Relaxed crystal structures

FeCrO2(OH)2 (Pm), relaxed in r2SCAN+U:
{"group": "Pm", "cell": {"a": 4.391, "b": 2.998, "c": 4.924, "beta": 89.54}, "sites": [["Fe", "1a", 0.22, 0, 0], ["Cr", "1b", 0.77, 0.5, 0.5062], ["O", "1a", 0.5028, 0, 0.3624], ["O", "1a", 0.0081, 0, 0.6525], ["H", "1a", 0.3148, 0, 0.4818], ["O", "1b", 0.5153, 0.5, 0.8555], ["O", "1b", 0.9938, 0.5, 0.1643], ["H", "1b", 0.6911, 0.5, 0.9851]]}

CoFeO2(OH)2 (Pm), relaxed in r2SCAN+U:
{"group": "Pm", "cell": {"a": 4.318, "b": 2.943, "c": 4.842, "beta": 89.24}, "sites": [["Fe", "1a", 0.22, 0, 0], ["Co", "1b", 0.767, 0.5, 0.5068], ["O", "1a", 0.5145, 0, 0.364], ["O", "1a", 1.0057, 0, 0.6475], ["H", "1a", 0.3197, 0, 0.4839], ["O", "1b", 0.5225, 0.5, 0.8481], ["O", "1b", 0.9979, 0.5, 0.1684], ["H", "1b", 0.6989, 0.5, 0.9815]]}

CoO(OH) (Pnma), no spin, relaxed in r2SCAN+U:
{"group": "Pnma", "cell": {"a": 9.376, "b": 2.843, "c": 4.247}, "sites": [["Co", "4c", 0.1351, 0.25, 0.0387], ["O", "4c", 0.3078, 0.25, 0.8063], ["O", "4c", 0.4432, 0.25, 0.2922], ["H", "4c", 0.3975, 0.25, 0.0599]]}

CoO(OH) (Pnma), no spin, relaxed in r2SCAN+U:
{"group": "Pnma", "cell": {"a": 9.384, "b": 2.835, "c": 4.351}, "sites": [["Co", "4c", 0.1284, 0.25, 0.0292], ["O", "4c", 0.3079, 0.25, 0.8005], ["O", "4c", 0.4463, 0.25, 0.2934], ["H", "4c", 0.3789, 0.25, 0.9788]]}

CoFeO2(OH)2 (P21/c), relaxed in r2SCAN+U:
{"group": "P2_1/c", "cell": {"a": 5.677, "b": 4.261, "c": 5.616, "beta": 117.08}, "sites": [["Fe", "2a", 0, 0, 0], ["Co", "2d", 0.5, 0, 0.5], ["O", "4e", 0.8169, 0.2552, 0.1665], ["O", "4e", 0.6621, 0.7763, 0.3102], ["H", "4e", 0.7263, 0.9748, 0.2483]]}

FeTiO3(OH) (Pc), relaxed in r2SCAN+U:
{"group": "Pc", "cell": {"a": 4.466, "b": 5.684, "c": 5.091, "beta": 89.6}, "sites": [["Ti", "2a", 0.98, 0.1268, 0.25], ["Fe", "2a", 0.5094, 0.6571, 0.2843], ["O", "2a", 0.2363, 0.389, 0.4477], ["O", "2a", 0.7375, 0.3831, 0.1157], ["O", "2a", 0.2194, 0.8842, 0.4448], ["O", "2a", 0.7579, 0.8846, 0.0951], ["H", "2a", 0.0592, 0.4754, 0.5164]]}

FeSiO2(OH)2 (Pm), relaxed in r2SCAN+U:
{"group": "Pm", "cell": {"a": 4.409, "b": 2.799, "c": 4.883, "beta": 86.88}, "sites": [["Fe", "1a", 0.23, 0, 0], ["Si", "1b", 0.7792, 0.5, 0.5026], ["O", "1a", 0.524, 0, 0.3891], ["O", "1a", 0.9891, 0, 0.6218], ["H", "1a", 0.3174, 0, 0.4903], ["O", "1b", 0.553, 0.5, 0.8252], ["O", "1b", 0.9544, 0.5, 0.1839], ["H", "1b", 0.7099, 0.5, 0.9722]]}
